Relaxed surfaces of Mn2LiGa (F-43m)

Miller indices refer to the conventional cell with roughly a = 6.1 Å. A slab's termination, or an adsorbate's site, needn't be the most stable one. Unless it was free, the lattice is the bulk crystal's, which may come from another functional.

A (110) slab (5 Ga, 5 Li and 10 Mn atoms, net moment 0.4 μB), relaxed in r2SCAN:
20
Lattice="4.2902 0 0 0 6.0672 0 0 0 22.8603" pbc="T T F"
Li 0 3.066 6.787
Mn 0 0.029 7.104
Mn 2.145 1.389 7.303
Ga 2.145 4.687 7.331
Mn 2.145 3.01 9.246
Mn 0 4.483 9.176
Ga 0 1.541 9.259
Li 2.145 6.058 9.462
Mn 2.145 1.582 11.43
Li 0 3.055 11.43
Ga 2.145 4.481 11.43
Mn 0 6.053 11.43
Li 2.145 6.058 13.398
Ga 0 1.541 13.601
Mn 2.145 3.01 13.614
Mn 0 4.483 13.684
Ga 2.145 4.687 15.529
Mn 2.145 1.389 15.557
Mn 0 0.029 15.756
Li 0 3.066 16.073

A (111) slab (3 Ga, 3 Li and 6 Mn atoms, net moment 0.4 μB), relaxed in r2SCAN with the first 4 atoms held:
12
Lattice="4.2902 0 0 -2.1451 3.7154 0 0 0 23.913" pbc="T T F"
Mn 0 0 10.643
Mn 0 2.477 11.519
Ga 2.145 1.238 12.394
Li 0 0 13.27
Mn 2.145 1.238 7.249
Mn 0 0 8.019
Ga 0 2.477 8.833
Li 2.145 1.238 9.806
Mn 0 2.477 14.291
Mn 2.145 1.238 15.112
Ga 0 0 15.729
Li 0 2.477 16.961

A (331) slab (8 Ga, 8 Li and 16 Mn atoms, net moment 1.2 μB), relaxed in r2SCAN with the first 12 atoms held:
32
Lattice="4.2902 0 0 2.1451 9.3502 0 0 0 25.0673" pbc="T T F"
Ga 2.145 5.413 10.62
Li 4.29 3.937 10.968
Mn 2.145 2.461 11.316
Mn 4.29 0.984 11.664
Ga 4.29 8.858 12.012
Li 2.145 7.382 12.36
Mn 4.29 5.905 12.708
Mn 2.145 4.429 13.056
Ga 4.29 2.953 13.404
Li 2.145 1.476 13.752
Mn 0 0 14.1
Mn 4.29 7.874 14.448
Mn 2.145 1.481 7.302
Mn 2.145 9.337 7.532
Li 2.145 6.341 7.601
Ga 4.29 7.937 7.944
Mn 4.29 4.93 8.64
Mn 2.145 3.516 8.865
Ga 4.29 2.073 9.125
Li 2.145 0.505 9.682
Mn 2.145 8.224 9.838
Mn 4.29 6.867 10.3
Ga 2.145 6.444 14.822
Li 4.29 4.904 15.004
Mn 2.145 3.437 15.601
Mn 4.29 1.963 15.906
Ga 2.145 0.494 16.054
Mn 4.29 6.791 16.753
Li 2.145 8.514 16.865
Mn 2.145 5.475 17.27
Ga 4.29 4.081 17.374
Li 2.145 2.39 18.086

A (221) slab (11 Ga, 11 Li and 22 Mn atoms, net moment 1.8 μB), relaxed in r2SCAN with the first 20 atoms held:
44
Lattice="4.2902 0 0 0 12.8705 0 0 0 25.9088" pbc="T T F"
Li 0 4.29 10.679
Mn 2.145 10.725 10.679
Mn 2.145 2.86 11.185
Ga 0 9.295 11.185
Mn 0 1.43 11.69
Li 2.145 7.865 11.69
Ga 2.145 0 12.196
Mn 0 6.435 12.196
Mn 2.145 5.005 12.702
Li 0 11.44 12.702
Ga 0 3.575 13.207
Mn 2.145 10.01 13.207
Li 2.145 2.145 13.713
Mn 0 8.58 13.713
Mn 0 0.715 14.218
Ga 2.145 7.15 14.218
Li 0 5.72 14.724
Mn 2.145 12.155 14.724
Mn 2.145 4.29 15.23
Ga 0 10.725 15.23
Mn 2.145 1.452 7.306
Mn 0 12.854 7.67
Mn 0 5.034 8.235
Li 0 9.906 8.21
Ga 2.145 11.553 8.238
Mn 2.145 3.609 8.674
Ga 0 2.201 9.062
Mn 2.145 8.557 9.281
Mn 0 7.212 9.652
Li 2.145 0.752 9.779
Ga 2.145 5.788 10.096
Mn 0 12.049 10.1
Li 2.145 9.25 15.603
Mn 0 2.842 15.776
Ga 2.145 1.395 16.116
Mn 0 7.853 16.365
Mn 2.145 6.428 16.829
Li 0 0.178 17.072
Ga 0 5.052 17.068
Mn 2.145 11.332 17.123
Mn 0 10.075 17.778
Li 2.145 3.481 17.863
Ga 2.145 8.704 18.045
Li 0 7.138 18.934
